Relaxed crystal structures

Tb2Pt6Ga (C2/m), relaxed in r2SCAN:
{"group": "C2/m", "cell": {"a": 9.604, "b": 5.581, "c": 6.25, "beta": 103.92}, "sites": [["Tb", "4i", 0.3549, 0, 0.1393], ["Pt", "4i", 0.1203, 0, 0.6912], ["Pt", "8j", 0.1343, 0.258, 0.3102], ["Ga", "2a", 0, 0, 0]]}

TbPt2Be2 (P4/nmm), relaxed in r2SCAN:
{"group": "P4/nmm", "origin": 2, "cell": {"a": 3.993, "c": 9.5}, "sites": [["Tb", "2c", 0.25, 0.25, 0.2509], ["Pt", "2a", 0.75, 0.25, 0], ["Pt", "2c", 0.25, 0.25, 0.6261], ["Be", "2b", 0.75, 0.25, 0.5], ["Be", "2c", 0.25, 0.25, 0.8749]]}

TbPt2Be2 (I4/mmm), relaxed in r2SCAN:
{"group": "I4/mmm", "cell": {"a": 3.896, "c": 10.256}, "sites": [["Tb", "2a", 0, 0, 0], ["Be", "4d", 0, 0.5, 0.25], ["Pt", "4e", 0, 0, 0.3679]]}

LaPt2Be2 (I4/mmm), no spin, relaxed in r2SCAN:
{"group": "I4/mmm", "cell": {"a": 4.027, "c": 10.337}, "sites": [["La", "2a", 0, 0, 0], ["Be", "4d", 0, 0.5, 0.25], ["Pt", "4e", 0, 0, 0.3617]]}

Tb2Pt2Pb (P4/mbm), relaxed in r2SCAN:
{"group": "P4/mbm", "cell": {"a": 7.879, "c": 3.626}, "sites": [["Tb", "4g", 0.1697, 0.6697, 0], ["Pt", "4h", 0.3731, 0.8731, 0.5], ["Pb", "2b", 0, 0, 0.5]]}

Tb2MgPt2 (P4/mbm), relaxed in r2SCAN:
{"group": "P4/mbm", "cell": {"a": 7.614, "c": 3.805}, "sites": [["Tb", "4g", 0.1647, 0.6647, 0], ["Pt", "4h", 0.363, 0.863, 0.5], ["Mg", "2b", 0, 0, 0.5]]}

TbPtSn (P-62m), relaxed in r2SCAN:
{"group": "P-62m", "cell": {"a": 7.485, "c": 4.023}, "sites": [["Tb", "3f", 0.4062, 0, 0], ["Pt", "1a", 0, 0, 0], ["Pt", "2d", "1/3", "2/3", 0.5], ["Sn", "3g", 0.7421, 0, 0.5]]}

Tb3Pt4Ga4 (Immm), relaxed in r2SCAN:
{"group": "Immm", "cell": {"a": 4.106, "b": 7.142, "c": 14.186}, "sites": [["Tb", "2a", 0, 0, 0], ["Tb", "4j", 0.5, 0, 0.3758], ["Pt", "4h", 0, 0.2015, 0.5], ["Pt", "4i", 0, 0, 0.2149], ["Ga", "8l", 0, 0.3008, 0.3265]]}

Tb3Pt4Si4 (Immm), relaxed in r2SCAN:
{"group": "Immm", "cell": {"a": 4.041, "b": 4.145, "c": 24.416}, "sites": [["Tb", "2a", 0, 0, 0], ["Tb", "4j", 0.5, 0, 0.3548], ["Pt", "4i", 0, 0, 0.2462], ["Pt", "4j", 0.5, 0, 0.0961], ["Si", "4i", 0, 0, 0.4516], ["Si", "4j", 0.5, 0, 0.1926]]}

Tb3Pt4Si4 (Immm), relaxed in r2SCAN:
{"group": "Immm", "cell": {"a": 4.142, "b": 6.959, "c": 13.525}, "sites": [["Tb", "2a", 0, 0, 0], ["Tb", "4j", 0.5, 0, 0.3759], ["Si", "4h", 0, 0.183, 0.5], ["Si", "4i", 0, 0, 0.2216], ["Pt", "8l", 0, 0.2977, 0.3274]]}
